Relaxed structures: amorphous SiO2/HfO2 with an oxide layer of 75% Cs and 25% La

Each slab has the added oxide between SiO2 below and HfO2 above. Learned potentials melted, quenched and relaxed it. DFT then relaxed only its middle, for up to 12 steps.

A slab (Cs6Hf24La2O102Si24), relaxed in r2SCAN:
158
Lattice="10.5 0 0 0 10.5 0 0 0 31" pbc="T T F"
O 7.376 3.233 5.377
O 6.539 0.26 5.785
Si 7.037 1.801 6.162
O 9.09 5.178 6.277
O 6.461 5.6 6.331
Si 7.638 4.477 6.418
O 8.537 1.467 6.69
O 10.352 9.984 6.746
O 4.227 7.091 6.791
O 6.605 8.215 6.849
O 5.668 2.308 6.902
O 0.634 2.072 6.97
O 10.481 7.232 7.005
Si 6.073 9.755 7.001
O 4.453 9.65 7.138
Si 5.798 6.813 7.16
Si 9.944 0.983 7.276
O 2.06 8.692 7.272
O 3.15 3.108 7.367
O 0.946 4.693 7.379
Si 10.15 5.696 7.402
Si 0.469 8.68 7.522
Si 3.575 8.362 7.608
Si 1.544 3.213 7.708
O 7.687 3.846 7.916
Si 4.573 2.698 8.028
O 6.627 10.364 8.417
O 5.784 6.479 8.767
O 9.738 0.863 8.877
O 5.279 3.87 8.942
O 9.519 5.755 8.896
O 4.537 1.378 8.984
O 0.088 8.867 9.104
O 3.736 7.984 9.197
O 1.504 2.949 9.296
Si 6.876 3.673 9.3
Si 5.978 0.838 9.549
O 6.981 2.119 9.657
Si 4.67 6.837 9.94
O 9.623 3.199 9.99
Si 10.092 10.211 9.956
Si 9.213 4.777 10.159
O 7.587 4.683 10.344
Si 0.468 2.358 10.4
O 0.666 0.719 10.717
O 3.677 5.739 10.663
O 8.839 9.957 10.945
O 6.292 0.27 11.036
O 5.545 7.431 11.179
O 10.116 5.356 11.359
O 0.956 2.979 11.799
Si 7.766 0.333 11.858
Cs 3.373 1.339 12.303
O 8.507 1.692 12.324
Si 3.407 5.352 12.282
Si 0.404 4.39 12.427
O 4.346 4.094 12.66
O 1.835 5.131 12.698
Si 5.056 7.695 12.705
O 4.673 9.307 12.826
O 6.961 3.555 13.113
O 3.833 6.726 13.064
O 7.348 10.079 13.219
O 9.712 3.898 13.405
Si 8.367 2.851 13.569
Si 5.519 3.833 13.929
O 6.209 7.868 13.869
Si 5.974 9.525 13.864
O 5.071 2.335 14.529
Cs 1.808 9.119 14.58
O 5.567 5.087 14.858
O 8.414 2.371 15.058
O 5.528 10.284 15.162
Cs 8.453 6.032 15.408
O 0.79 6.821 15.57
Si 4.986 1.284 15.856
O 3.481 1.054 16.312
Cs 4.871 7.184 16.724
Cs 8.368 9.622 16.76
Cs 1.474 3.271 16.894
O 6.07 1.525 16.987
O 2.189 8.766 17.262
Hf 1.206 7.053 17.441
La 7.851 2.937 17.501
O 6.61 4.978 17.735
O 2.687 5.771 17.886
O 9.68 1.309 17.965
O 9.784 6.374 17.982
La 2.838 0.055 18.643
O 7.41 1.893 19.494
O 0.773 9.508 19.486
O 4.796 9.458 19.466
O 4.53 4.249 19.627
O 8.288 4.3 19.612
Hf 6.342 5.399 19.578
O 1.189 6.912 19.644
Hf 9.98 0.511 19.731
O 0.953 4.423 19.686
O 8.086 9.853 19.7
O 1.348 1.598 19.891
Hf 2.88 5.591 19.895
Hf 9.79 5.771 19.87
O 4.79 6.753 19.87
O 4.423 1.48 19.959
Hf 6.179 0.418 20.147
O 7.669 6.874 20.074
Hf 0.893 3.077 21.144
Hf 1.095 8.311 21.131
Hf 4.403 8.321 21.131
O 9.669 1.861 21.215
Hf 4.665 3.007 21.172
Hf 8.005 2.986 21.176
Hf 8.227 8.45 21.169
O 9.851 7.176 21.329
O 2.824 7.006 21.423
O 6.328 4.34 21.526
O 2.817 9.56 21.545
O 2.803 4.009 21.559
O 6.288 9.346 21.618
O 6.319 1.712 21.7
O 9.768 4.354 21.676
O 9.874 9.655 21.66
O 1.062 3.14 23.296
O 4.556 3.141 23.294
O 8.059 3.145 23.29
O 1.057 8.391 23.292
O 4.565 8.392 23.29
O 8.056 8.393 23.293
O 1.058 0.416 23.492
O 4.562 0.416 23.486
O 8.06 0.421 23.477
O 1.062 5.666 23.488
O 4.559 5.668 23.484
O 8.059 5.668 23.485
Hf 2.81 4.551 23.78
Hf 6.308 4.553 23.775
Hf 9.809 4.554 23.775
Hf 2.809 9.803 23.775
Hf 6.312 9.801 23.775
Hf 9.807 9.803 23.776
Hf 1.059 1.889 24.88
Hf 4.561 1.885 24.877
Hf 8.059 1.887 24.872
Hf 1.06 7.137 24.876
Hf 4.561 7.137 24.875
Hf 8.058 7.138 24.877
O 6.308 3.178 25.245
O 9.808 3.181 25.247
O 2.81 8.43 25.244
O 9.804 8.43 25.248
O 2.811 0.738 25.303
O 6.314 0.736 25.3
O 9.805 0.739 25.303
O 2.809 3.179 25.254
O 2.811 5.989 25.303
O 6.308 5.987 25.302
O 9.809 5.989 25.301
O 6.309 8.429 25.251

A slab (Cs6Hf24La2O102Si24), relaxed in r2SCAN:
158
Lattice="10.5 0 0 0 10.5 0 0 0 30" pbc="T T F"
O 6.931 1.698 5.049
O 6.355 4.455 5.278
O 7.755 9.486 5.273
O 8.863 3.273 5.398
O 6.727 7.056 5.548
O 9.401 7.14 5.636
Si 7.271 3.165 5.693
Si 6.895 0.259 5.85
O 0.881 2.665 5.886
Si 8.002 7.991 5.934
O 5.298 10.439 5.852
O 4.234 6.1 5.963
Si 5.842 5.8 6.093
O 1.516 6.285 6.101
O 3.029 1.208 6.47
Si 10.006 3.238 6.535
O 3.01 3.944 6.493
Si 10.464 6.344 6.642
Si 2.876 5.554 6.686
Si 2.219 2.569 6.804
O 10.113 4.796 6.981
Si 4.367 0.51 7.056
O 7.133 3.147 7.305
O 7.339 0.576 7.409
O 8.03 8.326 7.519
O 6.109 5.636 7.681
O 9.803 2.257 7.853
O 5.075 1.674 7.958
O 4.183 9.731 8.018
O 10.271 7.116 8.066
Si 6.678 1.872 8.176
O 2.779 5.827 8.286
O 1.797 2.549 8.384
Si 8.895 7.682 8.724
O 5.795 7.969 8.946
Si 0.352 2.902 9.047
Si 6.35 6.47 9.032
O 0.645 4.483 9.361
O 7.943 6.585 9.443
Si 4.679 9.04 9.397
O 9.36 8.949 9.618
O 7.051 1.599 9.741
Si 1.96 5.394 9.661
O 5.649 5.632 10.173
O 5.263 10.269 10.252
O 3.672 8.249 10.381
O 10.374 2.367 10.459
O 3.132 4.564 10.478
O 1.321 6.603 10.548
Si 6.549 0.475 10.875
Si 9.217 9.456 11.144
Si 4.548 5.002 11.157
O 7.599 9.761 11.277
O 9.787 0.348 11.701
Si 9.62 1.984 11.844
O 5.387 3.768 11.792
O 10.024 8.242 11.921
O 8.162 2.713 11.96
Si 0.869 7.247 11.989
Si 3.755 7.874 12.015
O 4.123 6.231 12.149
O 6.086 1.299 12.192
O 2.168 8.105 12.465
Si 6.582 2.835 12.576
O 4.746 8.708 12.877
O 0.579 6.069 13.033
Cs 7.333 6.884 12.954
Cs 2.891 0.659 13.062
O 0.025 2.314 13.123
O 6.509 3.293 14.06
Si 0.086 5.876 14.624
Si 10.439 2.779 14.711
O 10.03 4.339 14.678
Cs 4.25 5.03 14.899
O 9.453 6.927 14.943
O 1.416 2.449 15.306
O 9.288 1.969 15.512
O 1.383 5.927 15.615
Cs 5.733 1.431 16.064
Cs 0.281 8.819 16.848
Cs 7.63 6.157 16.908
O 3.091 0.411 17.125
Hf 1.945 1.996 17.256
Hf 8.949 1.815 17.48
O 3.303 3.67 17.478
Hf 2.016 5.501 17.491
O 3.514 6.801 17.468
O 7.523 3.341 17.619
O 0.256 1.099 17.79
O 0.601 3.836 17.831
O 7.928 0.124 17.853
La 3.904 8.926 18.332
O 0.954 6.587 18.672
O 8.944 7.718 19.102
O 6.07 8.116 19.137
O 5.511 2.287 19.227
O 2.141 2.221 19.4
Hf 7.847 9.299 19.407
O 9.08 2.727 19.456
Hf 3.82 3.509 19.503
Hf 7.054 3.686 19.512
O 2.075 8.711 19.602
O 5.297 4.935 19.695
Hf 0.578 3.64 19.815
O 2.393 4.874 19.867
O 7.631 5.474 20.23
O 9.632 10.257 20.17
O 4.052 10.404 20.331
Hf 1.837 6.878 20.487
Hf 5.766 6.74 20.627
La 1.7 0.174 20.723
O 7.137 0.135 20.762
O 0.028 5.255 20.819
Hf 9.147 6.702 20.815
Hf 5.386 1.151 20.921
Hf 8.886 1.349 20.97
O 3.874 7.288 21.045
O 0.236 2.268 21.349
O 7.208 2.64 21.313
O 3.974 2.623 21.36
O 7.4 7.843 21.357
O 0.301 7.861 21.396
O 2.051 1.304 22.993
O 5.554 1.304 22.992
O 9.049 1.298 22.99
O 9.055 6.548 22.989
O 2.046 6.553 22.991
O 5.552 6.555 22.988
O 2.052 3.829 23.181
O 5.551 3.83 23.179
O 9.051 3.824 23.185
O 2.052 9.079 23.182
O 5.551 9.081 23.18
O 9.053 9.075 23.182
Hf 0.302 2.71 23.474
Hf 3.801 2.713 23.474
Hf 7.3 2.711 23.475
Hf 0.301 7.959 23.475
Hf 3.8 7.965 23.471
Hf 7.3 7.962 23.47
Hf 2.052 0.046 24.575
Hf 5.552 0.047 24.573
Hf 9.051 0.044 24.573
Hf 2.051 5.297 24.573
Hf 5.551 5.298 24.57
Hf 9.051 5.296 24.573
O 0.299 1.336 24.945
O 3.802 1.338 24.945
O 7.302 1.338 24.949
O 0.299 6.586 24.95
O 3.8 6.589 24.941
O 7.301 6.589 24.941
O 0.303 4.145 25
O 3.802 4.148 24.999
O 7.298 4.148 25
O 0.302 9.395 25.001
O 3.802 9.396 25.001
O 7.3 9.396 24.996

A slab (Cs6Hf24La2O102Si24), relaxed in r2SCAN:
158
Lattice="10.5 0 0 0 10.5 0 0 0 30" pbc="T T F"
O 0.493 5.216 5.023
O 2.573 7.153 5.211
O 10.473 7.84 5.466
O 10.097 2.412 5.627
Si 1.056 6.641 5.649
O 5.292 7.533 5.731
O 3.752 9.564 5.763
O 7.954 8.522 5.876
Si 0.107 3.94 6.015
O 7.368 5.939 6.091
Si 3.743 7.962 6.063
O 5.491 1.182 6.229
Si 6.806 7.455 6.346
Si 9.496 8.738 6.418
O 10.063 10.273 6.353
O 2.925 1.389 6.502
Si 4.159 0.345 6.655
Si 9.605 1.288 6.735
O 1.523 3.655 6.719
O 8.011 1.134 6.763
O 6.892 3.44 6.883
O 9.396 4.462 6.953
Si 7.82 4.749 7.116
Si 6.64 1.864 7.16
O 1.114 6.364 7.24
Si 2.595 2.684 7.393
O 3.295 7.754 7.627
O 3.906 3.559 7.712
O 6.683 7.696 7.958
O 9.544 8.254 7.979
O 10.08 1.79 8.229
O 5.128 5.672 8.18
O 4.412 10.347 8.191
Si 2.109 6.927 8.373
O 7.615 5.301 8.634
O 6.284 1.548 8.726
O 2.072 2.208 8.829
Si 4.027 4.717 8.833
Si 6.416 6.373 8.842
O 2.721 5.634 9.127
Si 5.381 0.361 9.371
Si 0.565 2.196 9.44
O 1.261 7.846 9.386
Si 10.135 8.012 9.45
O 6.17 9.609 9.995
O 0.412 3.663 10.168
O 9.523 6.713 10.215
O 4.446 4.08 10.263
O 6.293 6.967 10.348
O 9.738 9.284 10.351
O 4.48 1.037 10.511
O 0.23 1.172 10.626
Si 6.324 8.424 11.099
Si 0.815 3.94 11.73
O 8.4 2.249 11.809
Si 4.003 4.069 11.846
Si 9.5 6.397 11.827
Si 9.816 1.558 11.947
O 7.679 8.794 11.912
Si 9.248 9.188 11.892
O 2.394 4.192 11.954
Si 4.408 1.049 12.107
O 0.219 5.373 12.177
O 5.096 8.408 12.164
O 8.167 5.823 12.429
O 4.346 2.596 12.519
O 9.984 7.851 12.523
O 9.665 0.053 12.67
O 0.34 2.678 12.653
O 4.847 5.07 12.717
O 3.348 10.431 12.654
O 5.665 0.358 12.928
La 7.055 3.869 12.93
Cs 2.554 7.033 13.248
Si 4.662 9.547 13.284
O 4.383 8.989 14.698
O 7.298 3.751 15.07
O 10.294 3.814 15.692
Cs 9.874 7.085 15.772
Cs 10.066 0.317 15.976
Cs 5.729 6.552 15.96
Cs 5.743 0.991 16.086
La 1.97 3.681 16.372
Hf 8.597 3.709 16.621
O 7.79 8.959 16.889
O 3.012 5.551 17.006
O 3.05 1.892 17.091
O 8.233 1.837 17.208
O 8.187 5.569 17.231
Cs 2.734 8.973 17.173
O 0.96 0.59 18.625
O 0.933 6.847 18.599
O 9.318 3.703 18.7
Hf 7.528 8.97 18.742
O 6.452 0.354 18.809
O 1.702 3.715 18.786
O 6.426 7.084 18.8
O 6.787 3.704 18.907
Hf 2.612 1.647 19.011
Hf 2.595 5.776 18.957
Hf 8.005 1.873 19.202
Hf 7.983 5.569 19.211
O 3.584 7.494 19.408
O 3.615 10.423 19.408
O 8.883 10.374 19.433
O 8.854 7.553 19.462
O 4.237 5.165 20.05
O 4.231 2.246 20.133
Hf 0.158 3.716 20.286
Hf 0.098 0.293 20.376
Hf 5.236 0.351 20.373
Hf 5.507 3.72 20.44
Hf 0.099 7.137 20.361
Hf 5.212 7.079 20.365
O 9.452 2.058 20.605
O 9.45 5.369 20.598
O 6.174 8.961 20.729
O 1.453 1.945 20.849
O 1.462 5.494 20.832
O 0.926 8.965 20.843
O 6.669 1.933 20.898
O 6.651 5.501 20.9
O 0.157 0.216 22.524
O 5.407 0.219 22.528
O 0.158 3.718 22.52
O 5.407 3.723 22.53
O 0.156 7.217 22.521
O 5.406 7.219 22.531
O 2.687 0.216 22.727
O 7.936 0.215 22.714
O 2.688 3.715 22.724
O 7.937 3.716 22.715
O 2.687 7.217 22.726
O 7.933 7.213 22.722
Hf 1.574 1.965 23.009
Hf 6.822 1.965 23.005
Hf 1.575 5.466 23.006
Hf 6.82 5.463 23.013
Hf 1.573 8.965 23.009
Hf 6.822 8.966 23.008
Hf 4.161 0.216 24.116
Hf 9.408 0.213 24.106
Hf 4.159 3.715 24.116
Hf 9.41 3.713 24.105
Hf 4.159 7.216 24.117
Hf 9.411 7.212 24.107
O 0.205 1.968 24.48
O 3.014 1.966 24.541
O 5.457 1.969 24.482
O 8.264 1.963 24.529
O 0.206 5.463 24.477
O 3.014 5.466 24.537
O 5.456 5.466 24.492
O 8.264 5.461 24.535
O 0.206 8.962 24.48
O 3.015 8.966 24.54
O 5.458 8.968 24.486
O 8.265 8.966 24.53

A slab (Cs6Hf24La2O102Si24), relaxed in r2SCAN:
158
Lattice="10.5 0 0 0 10.5 0 0 0 30" pbc="T T F"
O 1.396 0.926 5.101
O 4.021 1.155 5.143
O 2.792 8.955 5.148
O 6.609 2.054 5.296
O 0.823 3.657 5.406
O 9.337 1.757 5.548
Si 2.76 0.124 5.561
O 4.261 6.503 5.598
O 4.731 3.863 5.671
Si 0.438 2.083 5.791
Si 5.057 2.26 5.829
O 1.676 6.366 5.995
Si 2.963 7.455 5.978
O 9.622 5.495 6.207
Si 7.914 2.068 6.301
Si 0.707 5.04 6.345
Si 5.08 5.308 6.396
O 6.716 5.609 6.409
O 8.079 3.522 7.005
Si 8.201 5.135 6.978
O 2.84 0.066 7.18
O 0.707 1.94 7.373
O 5.08 1.998 7.442
O 7.493 1.018 7.492
O 3.342 8.028 7.456
O 5.368 9.921 7.755
O 1.086 4.467 7.857
O 4.499 5.243 7.925
Si 3.788 9.513 7.949
Si 6.01 0.874 8.171
O 8.447 5.785 8.435
Si 0.792 3.009 8.576
O 9.961 2.395 9.393
Si 4.289 5.088 9.53
O 3.313 9.479 9.467
O 5.831 0.997 9.726
O 1.914 2.855 9.727
O 2.708 5.048 9.787
Si 8.796 6.74 9.764
O 7.824 8.078 9.867
O 8.933 0.052 9.954
O 5.246 3.792 10.017
O 10.303 7.346 10.081
O 1.176 0.429 10.231
Si 10.162 1.074 10.323
O 0.181 4.552 10.741
O 4.754 6.211 10.671
Si 2.456 10.019 10.689
Si 8.175 9.39 10.792
Si 1.867 4.087 10.914
O 7.775 3.491 11.146
O 8.493 5.854 11.116
Si 5.466 0.554 11.217
Si 6.137 3.482 11.358
Si 9.176 4.396 11.422
O 3.873 0.115 11.528
O 1.634 8.848 11.483
O 6.731 9.946 11.514
Si 0.206 7.946 11.6
O 9.905 1.458 11.887
O 9.303 8.9 11.894
O 5.761 1.97 11.991
O 2.905 4.856 12.136
O 1.547 2.971 12.201
Si 4.353 5.653 12.189
O 5.622 4.569 12.473
Si 0.164 2.55 12.845
O 0.438 6.993 12.838
O 9.599 3.838 12.932
O 4.206 6.672 13.406
Cs 7.186 7.331 13.588
Cs 7.768 1.056 14.095
O 0.336 1.855 14.261
Cs 2.501 9.543 14.294
La 2.071 5.788 14.455
O 3.008 4.288 15.603
Si 0.339 1.392 15.85
O 7.229 9.23 15.847
O 9.986 0.015 15.889
O 1.868 1.052 16.267
Cs 8.744 5.304 16.596
O 1 6.049 16.636
O 10.277 2.67 16.667
Cs 5.727 2.584 16.957
O 2.194 8.646 17.048
Hf 8.512 9.761 17.112
Cs 5.168 7.599 17.383
O 8.163 1.175 17.577
La 2.087 3.768 17.58
O 9.457 7.964 17.784
Hf 2.201 0 18.046
Hf 1.052 7.381 18.129
O 3.399 1.729 18.337
Hf 9.384 2.309 18.685
O 0.626 1.201 18.799
O 7.783 3.638 18.91
O 3.88 9.704 18.889
O 0.126 3.986 18.972
O 7.584 9.462 19.012
O 4.08 4.037 19.097
O 0.848 9.289 19.131
O 2.121 5.948 19.33
Hf 8.714 7.889 19.721
O 7.404 6.429 19.782
O 10.334 6.767 19.949
Hf 3.933 2.198 20.167
O 4.391 7.159 20.196
O 5.747 1.36 20.29
O 9.103 1.212 20.422
Hf 7.419 4.642 20.541
Hf 0.529 5.027 20.582
Hf 3.824 5.342 20.571
Hf 0.584 0.093 20.659
Hf 7.3 0.182 20.672
O 2.375 1.084 20.711
Hf 3.988 9.018 20.666
O 2.293 4.035 21.166
O 5.55 4.136 21.16
O 9.247 4.177 21.217
O 9.179 9.211 21.17
O 5.906 9.264 21.242
O 2.095 9.066 21.285
O 0.462 0.014 22.825
O 3.972 0.014 22.827
O 7.462 0.014 22.828
O 0.467 5.265 22.825
O 3.97 5.263 22.826
O 7.464 5.264 22.826
O 0.467 2.734 23.014
O 3.969 2.733 23.016
O 7.471 2.734 23.018
O 0.462 7.985 23.028
O 3.966 7.984 23.025
O 7.46 7.983 23.027
Hf 2.218 3.848 23.303
Hf 9.218 3.849 23.304
Hf 5.719 3.851 23.303
Hf 2.214 9.096 23.309
Hf 5.714 9.101 23.314
Hf 9.211 9.097 23.311
Hf 0.465 1.261 24.408
Hf 3.966 1.262 24.41
Hf 7.466 1.263 24.412
Hf 0.463 6.508 24.414
Hf 3.965 6.509 24.414
Hf 7.461 6.508 24.415
O 2.215 2.404 24.828
O 5.717 2.409 24.829
O 9.219 2.406 24.834
O 2.214 5.209 24.781
O 5.715 5.211 24.785
O 9.215 5.211 24.783
O 2.214 7.652 24.837
O 5.712 7.655 24.843
O 9.21 7.652 24.839
O 2.215 10.462 24.781
O 5.715 10.466 24.791
O 9.212 10.463 24.784

A slab (Cs6Hf24La2O102Si24), relaxed in r2SCAN:
158
Lattice="10.5 0 0 0 10.5 0 0 0 30" pbc="T T F"
O 1.267 0.123 5.091
O 0.49 7.967 5.196
O 6.557 0.323 5.286
O 2.345 2.781 5.263
O 9.202 10.196 5.332
O 3.813 0.568 5.403
O 9.549 5.747 5.584
Si 2.338 1.19 5.721
O 1.743 5.409 5.749
O 5.148 8.707 5.692
Si 0.176 9.542 5.663
O 7.135 4.186 5.909
Si 5.132 10.328 5.949
O 4.388 4.452 5.976
Si 0.481 6.482 5.982
O 7.004 6.656 6.005
Si 2.765 4.144 6.119
Si 7.849 10.387 6.217
Si 8.097 5.47 6.285
Si 6.256 7.944 6.624
Si 5.749 4.013 6.8
O 7.51 8.94 6.888
O 1.971 1.234 7.304
O 0.181 9.492 7.278
O 5.652 2.505 7.354
O 7.8 0.941 7.478
O 5.297 0.058 7.574
O 0.517 6.892 7.556
O 2.685 3.723 7.689
O 8.501 5.274 7.86
O 5.387 7.601 7.954
Si 6.307 1.23 8.126
O 5.978 4.854 8.19
Si 0.326 8.301 8.346
Si 2.272 2.344 8.434
Si 7.364 5.271 9.033
O 1.698 8.516 9.19
O 3.39 1.714 9.43
O 0.945 2.642 9.377
O 9.615 8.186 9.388
Si 5.606 7.557 9.606
O 6.342 1.591 9.662
O 7.019 6.679 9.72
O 0.592 0.193 10.107
O 8.159 4.483 10.242
Cs 2.073 5.556 10.222
O 6.133 9.007 10.258
O 4.411 6.943 10.402
Si 1.499 9.41 10.525
Si 0.613 1.703 10.697
Si 3.26 1.069 10.928
Si 9.605 8.02 11.008
O 2.919 9.974 11.027
Si 6.161 1.626 11.258
O 9.519 6.474 11.401
O 0.596 8.512 11.542
O 1.991 1.839 11.606
O 9.833 1.909 11.617
O 8.415 8.824 11.643
O 4.625 1.283 11.694
Si 8.736 5.09 11.653
Si 6.893 9.365 11.651
O 7.087 0.469 11.839
O 6.397 3.079 11.843
O 9.938 4.25 12.385
O 7.541 5.161 12.754
O 6.094 8.829 12.943
Si 9.72 2.753 13.055
Si 6.891 3.712 13.283
Cs 4.487 6.425 13.38
O 8.191 2.757 13.659
O 0.151 2.224 14.206
O 5.774 3.859 14.354
Si 6.633 9.001 14.534
O 8.193 9.423 14.464
Cs 3.862 1.551 14.756
O 6.39 7.569 15.26
Cs 9.265 6.892 15.401
O 5.78 10.07 15.396
La 9.407 0.486 15.572
O 0.599 9.518 15.948
Cs 5.661 4.416 17.305
O 3.371 8.033 17.317
Hf 2.033 9.446 17.258
O 3.003 0.592 17.386
Cs 1.682 4.231 17.359
La 5.841 8.653 17.382
O 8.707 1.034 17.613
O 8.121 7.957 17.768
O 5.155 6.812 19.015
O 4.553 2.365 19.138
O 1.71 2.281 19.24
O 1.702 9.321 19.216
O 7.127 2.744 19.324
O 2.157 6.22 19.31
Hf 3.257 0.987 19.449
O 4.334 9.624 19.379
O 6.943 9.682 19.393
Hf 8.211 0.885 19.501
O 7.673 5.951 19.624
Hf 3.432 7.742 19.578
Hf 8.38 8.037 19.678
Hf 8.421 4.116 20.001
O 10.371 4.574 20.013
O 9.47 9.888 20.094
O 9.424 2.244 20.453
O 10.137 7.497 20.546
Hf 5.628 2.627 20.875
Hf 0.817 2.676 20.903
O 4.903 4.484 20.857
Hf 1.028 6.014 20.886
Hf 5.904 6.177 20.873
Hf 0.68 9.379 20.966
Hf 5.649 9.694 21.024
O 4.469 0.902 21.218
O 4.646 7.807 21.25
O 1.666 0.733 21.317
O 7.053 0.867 21.366
O 2.031 7.854 21.416
O 7.205 7.924 21.392
O 7.328 4.237 21.547
O 1.92 4.277 21.515
O 0.748 2.571 23.095
O 5.994 2.577 23.1
O 0.739 6.075 23.098
O 5.991 6.071 23.085
O 0.741 9.565 23.1
O 5.994 9.566 23.093
O 3.272 2.569 23.294
O 8.52 2.573 23.288
O 3.265 6.07 23.287
O 8.518 6.073 23.297
O 3.269 9.569 23.288
O 8.519 9.574 23.301
Hf 2.156 0.819 23.579
Hf 7.407 0.823 23.584
Hf 2.155 4.32 23.578
Hf 7.404 4.323 23.578
Hf 2.151 7.82 23.582
Hf 7.406 7.822 23.578
Hf 4.74 2.57 24.683
Hf 9.991 2.573 24.677
Hf 4.742 6.07 24.67
Hf 9.989 6.072 24.686
Hf 4.74 9.567 24.676
Hf 9.992 9.571 24.687
O 6.033 7.817 25.046
O 0.785 0.822 25.05
O 3.594 0.818 25.107
O 6.033 0.82 25.051
O 8.845 0.829 25.112
O 0.784 4.323 25.05
O 3.593 4.321 25.104
O 6.034 4.327 25.05
O 8.842 4.321 25.107
O 0.783 7.822 25.06
O 3.593 7.82 25.103
O 8.841 7.823 25.112

A slab (Cs6Hf24La2O102Si24), relaxed in r2SCAN:
158
Lattice="10.5 0 0 0 10.5 0 0 0 30" pbc="T T F"
O 7.506 3.908 5.108
O 5.923 6.235 5.298
O 10.264 2.8 5.385
Si 8.931 3.667 5.894
O 4.933 3.802 5.941
Si 6.281 4.722 5.869
O 3.517 6.931 5.926
O 5.306 8.948 5.939
O 1.143 0.468 6.015
O 2.437 2.69 6.022
O 4.754 1.205 6.233
O 9.44 5.187 6.204
Si 5.055 7.336 6.163
Si 0.943 2.064 6.301
O 1.452 8.335 6.421
Si 3.985 2.627 6.57
O 1.377 5.684 6.746
Si 2.263 7.018 6.93
Si 4.836 10.209 6.898
Si 1.723 9.815 7
O 9.139 9.341 7.054
O 8.547 2.899 7.277
O 3.308 9.922 7.325
O 6.855 5.044 7.358
Si 10.419 5.594 7.425
O 5.298 7.05 7.75
O 0.447 2.175 7.87
O 3.798 2.827 8.175
O 10.167 6.987 8.202
Si 9.111 8.291 8.16
O 5.816 10.239 8.204
Si 6.586 6.3 8.343
O 7.691 7.498 8.408
O 1.031 9.946 8.422
Si 9.658 3 8.455
O 2.628 7.058 8.51
O 10.247 4.505 8.607
Si 4.212 2.588 9.727
O 9.6 8.866 9.725
Si 5.922 0.009 9.771
O 8.839 2.549 9.785
Si 0.515 9.622 9.849
O 5.414 1.536 9.917
O 6.506 5.853 9.887
Si 2.347 7.253 10.074
O 4.866 3.943 10.338
O 7.47 10.321 10.293
O 1.642 8.644 10.549
O 0.424 0.557 10.608
O 2.969 2.231 10.706
O 3.835 7.091 10.73
O 1.456 6.105 10.842
O 5.083 9.618 10.861
Si 6.048 4.78 10.972
Si 8.319 2.746 11.287
O 7.448 4.091 11.489
Cs 8.815 6.952 11.555
Si 7.841 0.053 11.856
O 7.399 1.623 12.017
Si 0.035 1.125 12.053
O 9.722 2.593 12.14
Si 4.29 6.705 12.208
Si 2.609 2.565 12.275
O 1.666 3.916 12.261
O 5.484 5.59 12.267
Si 1.572 5.516 12.36
Si 5.238 9.518 12.497
O 9.37 10.497 12.455
O 1.44 1.441 12.789
O 6.928 9.569 12.759
O 2.995 6.12 13.013
O 4.891 7.97 12.99
O 3.758 2.775 13.313
O 4.539 0.03 13.429
O 0.383 5.856 13.358
La 10.161 3.815 14.597
Cs 6.49 1.398 15.027
O 9.939 1.535 15.052
Cs 4.32 4.513 15.23
Cs 2.827 0.951 15.394
Cs 1.997 7.565 15.636
Cs 6.713 7.896 15.576
O 8.256 4.301 15.667
O 1.277 4.217 16.219
O 4.624 9.436 16.727
Hf 9.879 0.746 16.789
O 8.234 10.15 16.925
O 0.855 9.926 16.98
O 10.055 2.533 17.9
La 8.004 4.327 17.86
Hf 1.191 4.181 18.145
O 5.931 3.26 18.332
O 3.046 3.245 18.379
O 10.085 5.471 18.426
O 6.068 5.906 18.366
O 2.839 0.666 18.525
O 6.287 0.69 18.508
O 2.739 5.747 18.457
Hf 4.571 9.976 18.514
Hf 1.323 9.825 18.93
Hf 7.819 9.846 18.889
O 9.811 0.13 18.953
Hf 4.515 4.536 18.957
O 3.109 8.678 19.212
O 8.356 7.914 19.282
O 6.016 8.777 19.387
O 0.752 8.04 19.657
O 8.131 2.932 19.895
Hf 9.829 1.886 20.033
Hf 6.266 2.019 20.044
O 1.018 3.024 19.98
Hf 9.817 6.652 20.012
Hf 6.478 6.963 19.991
Hf 2.863 1.991 20.088
Hf 2.591 6.956 20.052
O 4.552 0.682 20.528
O 4.55 3.272 20.502
O 8.03 5.735 20.549
O 4.532 6.063 20.474
O 1.193 0.545 20.576
O 7.925 0.494 20.577
O 1.075 5.72 20.62
O 2.801 1.753 22.207
O 6.302 1.757 22.207
O 9.802 1.752 22.208
O 2.8 7 22.191
O 6.298 7.004 22.191
O 9.804 7.001 22.194
O 2.801 4.471 22.392
O 6.303 4.476 22.394
O 9.805 4.471 22.39
O 2.8 9.726 22.398
O 6.303 9.729 22.402
O 9.801 9.725 22.398
Hf 1.051 0.34 22.69
Hf 4.551 0.339 22.689
Hf 8.053 0.341 22.692
Hf 1.054 5.588 22.673
Hf 4.551 5.587 22.673
Hf 8.055 5.587 22.671
Hf 2.802 3.003 23.79
Hf 6.303 3.005 23.789
Hf 9.804 3.005 23.789
Hf 2.8 8.246 23.78
Hf 6.301 8.247 23.78
Hf 9.801 8.249 23.782
O 1.055 6.951 24.15
O 4.55 6.95 24.148
O 8.05 6.953 24.144
O 1.055 1.706 24.166
O 4.553 1.705 24.165
O 8.053 1.708 24.166
O 1.052 4.15 24.208
O 4.551 4.148 24.205
O 8.055 4.15 24.204
O 1.049 9.393 24.212
O 4.55 9.391 24.21
O 8.052 9.393 24.213
